Relaxed structures from a DFT study of one Hf atom on free-standing monolayer 1H-WSe2 with one W vacancy

They can include metastable forms and reference structures, such as a clean host or a free molecule. Learned potentials proposed many of the starting structures, and made any amorphous part.

A slab (HfSe54W26), relaxed in r2SCAN+rVV10:
81
Lattice="14.8463 8.5715 0 -14.8463 8.5715 0 0 0 17" pbc="T T F"
Se -0.023 2.019 6.804
Se -4.973 4.774 6.839
Se -1.689 4.8 6.84
Se 1.629 4.824 6.82
Se 4.917 4.771 6.837
Se 8.204 4.764 6.841
Se -9.873 7.609 6.821
Se -6.613 7.624 6.838
Se -3.328 7.641 6.832
Se -0.031 7.644 6.841
Se 3.273 7.639 6.839
Se 6.559 7.621 6.832
Se 9.838 7.623 6.84
Se 13.079 7.571 6.804
Se -8.278 10.483 6.837
Se -4.986 10.477 6.839
Se -1.68 10.488 6.837
Se 1.622 10.488 6.837
Se 4.931 10.475 6.838
Se 8.219 10.479 6.839
Se 11.508 10.491 6.83
Se -3.37 13.308 6.82
Se 3.313 13.306 6.82
Se 6.586 13.333 6.84
Se 1.707 16.15 6.83
Se 3.261 1.91 6.857
Se -0.03 13.353 6.857
W -1.711 2.894 8.501
W 4.92 2.867 8.505
W 1.626 2.958 8.502
W -6.617 5.721 8.506
W -3.333 5.75 8.505
W -0.024 5.741 8.504
W 3.273 5.737 8.505
W 6.558 5.725 8.506
W 9.856 5.71 8.504
W -11.488 8.542 8.502
W -8.259 8.576 8.506
W -4.972 8.579 8.507
W -1.686 8.589 8.506
W 1.624 8.591 8.506
W 4.924 8.576 8.507
W 8.194 8.571 8.505
W 11.478 8.595 8.501
Hf 14.773 8.606 8.499
W -6.635 11.429 8.506
W -3.338 11.428 8.505
W -0.03 11.436 8.504
W 3.283 11.425 8.505
W 6.577 11.43 8.506
W 9.869 11.437 8.504
W -1.755 14.244 8.502
W 1.698 14.238 8.502
W 4.936 14.285 8.504
Se 3.258 1.909 10.149
Se -0.031 13.356 10.149
Se -0.024 2.014 10.196
Se -4.972 4.772 10.172
Se -1.689 4.796 10.167
Se 1.628 4.821 10.187
Se 4.916 4.77 10.174
Se 8.206 4.765 10.171
Se -9.876 7.61 10.187
Se -6.614 7.623 10.174
Se -3.327 7.639 10.181
Se -0.031 7.642 10.171
Se 3.272 7.638 10.174
Se 6.56 7.621 10.181
Se 9.842 7.625 10.167
Se 13.083 7.573 10.196
Se -8.28 10.483 10.174
Se -4.985 10.478 10.174
Se -1.68 10.489 10.174
Se 1.621 10.489 10.174
Se 4.93 10.476 10.174
Se 8.221 10.48 10.171
Se 11.51 10.49 10.173
Se -3.367 13.311 10.187
Se 3.311 13.308 10.187
Se 6.585 13.333 10.172
Se 1.704 16.152 10.17

A slab (HfSe54W26, net moment 2 μB), relaxed in r2SCAN+rVV10:
81
Lattice="14.8463 8.5715 0 -14.8463 8.5715 0 0 0 17" pbc="T T F"
Hf 0 2.867 6.47
Se -1.66 4.861 6.843
Se 1.658 4.862 6.844
Se 13.042 7.528 6.805
Se -9.841 7.595 6.846
Se 9.84 7.595 6.846
Se -3.377 13.291 6.836
Se 3.376 13.291 6.836
Se 1.803 16.099 6.805
Se -3.166 1.888 6.903
Se 3.164 1.888 6.903
Se -8.207 4.75 6.862
Se -4.933 4.764 6.858
Se 4.931 4.764 6.859
Se 8.205 4.751 6.862
Se -6.589 7.617 6.86
Se 6.587 7.617 6.86
Se -3.306 7.658 6.869
Se -0.001 7.676 6.869
Se 3.304 7.658 6.869
Se -8.305 10.477 6.875
Se -4.985 10.476 6.859
Se -1.653 10.514 6.863
Se 1.651 10.514 6.864
Se 4.984 10.476 6.859
Se 8.303 10.476 6.875
Se -0.001 13.422 6.905
Se -0.001 0.896 7.91
W -4.882 2.874 8.534
W 4.88 2.874 8.534
W -9.859 5.695 8.525
W -6.568 5.713 8.531
W 6.567 5.713 8.531
W 9.858 5.695 8.525
W -3.32 5.752 8.539
W 3.319 5.752 8.539
W -11.465 8.524 8.529
W 11.463 8.525 8.529
W -8.236 8.555 8.531
W -4.962 8.585 8.53
W -1.653 8.614 8.532
W 1.652 8.614 8.533
W 4.961 8.585 8.53
W 8.234 8.554 8.532
W -6.635 11.421 8.527
W -3.334 11.422 8.528
W 3.333 11.422 8.528
W 6.634 11.421 8.527
W -0.001 11.47 8.525
W -1.794 14.287 8.518
W 1.792 14.286 8.517
W -0.001 5.793 8.564
W -1.591 2.952 8.661
W 1.59 2.952 8.661
Se -13.148 7.59 10.137
Se 13.147 7.591 10.136
Se -0.001 13.435 10.135
Se -8.212 4.75 10.193
Se 8.21 4.749 10.194
Se -4.927 4.764 10.21
Se 4.925 4.763 10.21
Se -1.66 4.881 10.248
Se 1.658 4.882 10.249
Se -9.85 7.584 10.212
Se -6.59 7.616 10.203
Se 6.588 7.616 10.203
Se 9.848 7.584 10.212
Se -3.309 7.657 10.2
Se -0.001 7.69 10.21
Se 3.307 7.657 10.201
Se -11.573 10.403 10.206
Se 11.571 10.403 10.206
Se -8.294 10.479 10.184
Se -4.984 10.48 10.199
Se -1.652 10.522 10.194
Se 1.65 10.523 10.195
Se 4.983 10.48 10.199
Se 8.292 10.479 10.184
Se -3.364 13.306 10.211
Se 3.362 13.306 10.211
Se -0.001 2.219 10.53

A slab (HfSe54W26), relaxed in r2SCAN+rVV10:
81
Lattice="14.8463 8.5715 0 -14.8463 8.5715 0 0 0 17" pbc="T T F"
Se -0.001 1.979 6.83
Se -4.947 4.737 6.827
Se 4.944 4.737 6.827
Se -1.66 4.792 6.814
Se 1.658 4.792 6.814
Se -9.851 7.578 6.813
Se -6.589 7.593 6.827
Se -3.303 7.61 6.827
Se -0.001 7.614 6.83
Se 3.301 7.61 6.827
Se 6.587 7.592 6.827
Se 9.849 7.577 6.813
Se -4.96 10.448 6.821
Se 4.958 10.448 6.82
Se -8.252 10.45 6.827
Se -1.655 10.457 6.83
Se 1.652 10.457 6.83
Se 8.25 10.45 6.827
Se -6.611 13.301 6.83
Se -3.317 13.288 6.833
Se -0.001 13.301 6.827
Se 3.315 13.288 6.833
Se 6.609 13.301 6.83
Se -1.741 16.121 6.804
Se 1.739 16.121 6.804
Se -11.559 10.445 6.852
Se 11.557 10.445 6.852
W -1.661 2.93 8.499
W 1.659 2.93 8.499
W -6.589 5.689 8.495
W -3.305 5.708 8.496
W -0.001 5.71 8.497
W 3.303 5.708 8.496
W 6.587 5.689 8.495
W -11.466 8.507 8.499
W -8.236 8.544 8.495
W 8.234 8.544 8.495
W 11.464 8.507 8.498
W -4.951 8.555 8.495
W -1.654 8.559 8.496
W 1.651 8.558 8.496
W 4.949 8.555 8.494
W -9.897 11.405 8.496
W -6.604 11.395 8.495
W -3.321 11.389 8.496
W -0.001 11.406 8.497
W 3.319 11.388 8.496
W 6.602 11.395 8.495
W 9.895 11.405 8.496
W -1.658 14.221 8.499
W 1.656 14.221 8.499
W -4.968 14.258 8.496
W 4.966 14.258 8.496
Hf -0.001 17.07 8.502
Se -11.557 10.446 10.144
Se 11.554 10.446 10.144
Se -0.001 1.981 10.17
Se -4.947 4.738 10.164
Se 4.945 4.739 10.164
Se -1.661 4.794 10.181
Se 1.659 4.794 10.181
Se -9.849 7.577 10.18
Se -6.589 7.592 10.162
Se -3.304 7.611 10.163
Se -0.001 7.615 10.162
Se 3.302 7.611 10.163
Se 6.587 7.592 10.162
Se 9.847 7.577 10.18
Se -4.961 10.447 10.17
Se 4.959 10.447 10.169
Se -8.25 10.45 10.164
Se -1.656 10.456 10.163
Se 1.654 10.456 10.163
Se 8.248 10.45 10.163
Se -6.612 13.3 10.16
Se -3.319 13.287 10.161
Se -0.001 13.299 10.17
Se 3.317 13.287 10.161
Se 6.61 13.3 10.16
Se -1.744 16.121 10.196
Se 1.742 16.121 10.196

A slab (HfSe54W26), relaxed in r2SCAN+rVV10:
81
Lattice="14.8463 8.5715 0 -14.8463 8.5715 0 0 0 17" pbc="T T F"
Se 3.308 1.91 6.829
Se -0.007 2.007 6.804
Se -8.234 4.756 6.835
Se -4.946 4.761 6.832
Se -1.659 4.813 6.816
Se 1.659 4.789 6.836
Se 4.943 4.764 6.833
Se 8.231 4.753 6.834
Se -9.87 7.615 6.836
Se -6.589 7.612 6.826
Se -3.302 7.63 6.832
Se 0.001 7.634 6.835
Se 3.297 7.631 6.825
Se 6.584 7.615 6.832
Se 9.845 7.601 6.817
Se 13.11 7.569 6.83
Se -8.249 10.471 6.834
Se -4.96 10.466 6.832
Se -1.651 10.479 6.832
Se 1.65 10.479 6.832
Se 4.956 10.469 6.832
Se 8.249 10.474 6.832
Se -3.342 13.298 6.817
Se 3.339 13.301 6.816
Se 1.735 16.135 6.804
Se -3.29 1.9 6.854
Se 0 13.345 6.854
Hf 0.042 0.025 8.501
W -4.95 2.858 8.5
W -1.656 2.949 8.5
W 1.681 2.884 8.5
W 4.948 2.857 8.5
W -6.588 5.716 8.5
W -3.303 5.728 8.5
W -0.006 5.732 8.5
W 3.303 5.74 8.5
W 6.587 5.712 8.5
W 9.881 5.705 8.5
W 11.458 8.533 8.5
W -11.508 8.586 8.5
W -8.224 8.562 8.5
W -4.954 8.567 8.5
W -1.654 8.582 8.5
W 1.656 8.58 8.5
W 4.942 8.57 8.5
W 8.229 8.567 8.5
W -6.606 11.421 8.5
W -3.312 11.415 8.5
W 0 11.427 8.5
W 3.308 11.419 8.5
W 6.605 11.42 8.5
W -1.728 14.229 8.5
W 1.725 14.235 8.5
W 4.961 14.272 8.5
Se -3.29 1.9 10.146
Se 0.001 13.345 10.146
Se 3.307 1.91 10.171
Se -0.006 2.007 10.196
Se -8.235 4.756 10.165
Se -4.946 4.762 10.168
Se -1.658 4.813 10.183
Se 1.659 4.789 10.164
Se 4.943 4.764 10.166
Se 8.231 4.752 10.166
Se -9.87 7.615 10.164
Se -6.589 7.612 10.175
Se -3.302 7.63 10.168
Se 0.001 7.634 10.165
Se 3.297 7.631 10.174
Se 6.583 7.615 10.168
Se 9.845 7.601 10.184
Se 13.11 7.569 10.17
Se -8.249 10.471 10.166
Se -4.96 10.466 10.168
Se -1.651 10.479 10.168
Se 1.65 10.479 10.168
Se 4.956 10.469 10.168
Se 8.249 10.474 10.169
Se -3.342 13.298 10.184
Se 3.338 13.301 10.183
Se 1.735 16.134 10.196
